Relaxed structures: P63/mmc WS2(0001) on P42/nmc HfO2(101)

8 cells of WS2(0001) on 3 of HfO2(101), with [11-20] along [10-1]; the film is strained by −1.1% and −2.5% in the plane and +1.5% along its normal. The learned potential PET-MAD placed the film on the substrate, for up to three pairs of terminations. DFT then relaxed up to 6 Å on each side of the interface, with the rest of the substrate held and the rest of the film rigid, and the same atoms of each slab alone.

The strained slab of P63/mmc WS2(0001) alone (64 S and 32 W atoms), relaxed in r2SCAN+rVV10:
96
Lattice="0 6.265 0 -10.6927 0 0 0 0 35.84" pbc="T T F"
S -6.42 0.305 6.969
S -1.074 0.304 6.969
S -9.093 1.871 6.969
S -3.747 1.871 6.969
S -6.421 3.437 6.969
S -1.074 3.437 6.969
S -9.094 5.003 6.969
S -3.748 5.003 6.969
W -9.982 0.304 8.549
W -4.636 0.304 8.55
W -7.309 1.87 8.55
W -1.963 1.87 8.549
W -9.982 3.436 8.55
W -4.636 3.436 8.55
W -7.309 5.003 8.549
W -1.963 5.002 8.549
S -6.424 0.305 10.13
S -1.078 0.305 10.13
S -9.097 1.871 10.13
S -3.751 1.871 10.13
S -6.424 3.438 10.13
S -1.078 3.438 10.13
S -9.097 5.004 10.13
S -3.751 5.004 10.13
S -9.966 0.303 13.185
S -4.62 0.303 13.185
S -7.293 1.869 13.185
S -1.947 1.869 13.185
S -9.966 3.436 13.185
S -4.62 3.436 13.185
S -7.293 5.002 13.185
S -1.947 5.002 13.185
W -6.408 0.304 14.766
W -1.062 0.304 14.766
W -9.081 1.87 14.766
W -3.735 1.87 14.766
W -6.408 3.436 14.766
W -1.062 3.436 14.766
W -9.081 5.002 14.766
W -3.735 5.002 14.766
S -9.967 0.304 16.347
S -4.621 0.304 16.347
S -7.294 1.87 16.347
S -1.948 1.87 16.347
S -9.967 3.436 16.347
S -4.621 3.436 16.347
S -7.294 5.003 16.347
S -1.948 5.003 16.347
S -6.401 0.299 19.492
S -1.055 0.299 19.492
S -9.074 1.865 19.492
S -3.728 1.865 19.492
S -6.401 3.431 19.492
S -1.055 3.431 19.492
S -9.074 4.997 19.492
S -3.728 4.997 19.492
W -9.96 0.298 21.072
W -4.614 0.298 21.072
W -7.287 1.864 21.072
W -1.94 1.864 21.072
W -9.96 3.431 21.072
W -4.614 3.431 21.072
W -7.287 4.997 21.072
W -1.94 4.997 21.072
S -6.4 0.298 22.652
S -1.053 0.298 22.652
S -9.073 1.864 22.652
S -3.727 1.864 22.652
S -6.4 3.43 22.652
S -1.053 3.43 22.652
S -9.073 4.997 22.652
S -3.727 4.997 22.652
S -9.948 0.295 25.71
S -4.601 0.295 25.71
S -7.274 1.862 25.71
S -1.928 1.862 25.71
S -9.948 3.428 25.71
S -4.601 3.428 25.71
S -7.274 4.994 25.71
S -1.928 4.994 25.71
W -6.39 0.295 27.291
W -1.044 0.295 27.291
W -9.063 1.861 27.291
W -3.717 1.861 27.291
W -6.39 3.427 27.291
W -1.044 3.427 27.291
W -9.063 4.993 27.291
W -3.717 4.993 27.291
S -9.948 0.295 28.871
S -4.602 0.295 28.871
S -7.275 1.861 28.871
S -1.929 1.861 28.871
S -9.948 3.428 28.871
S -4.602 3.428 28.871
S -7.275 4.994 28.871
S -1.929 4.994 28.871
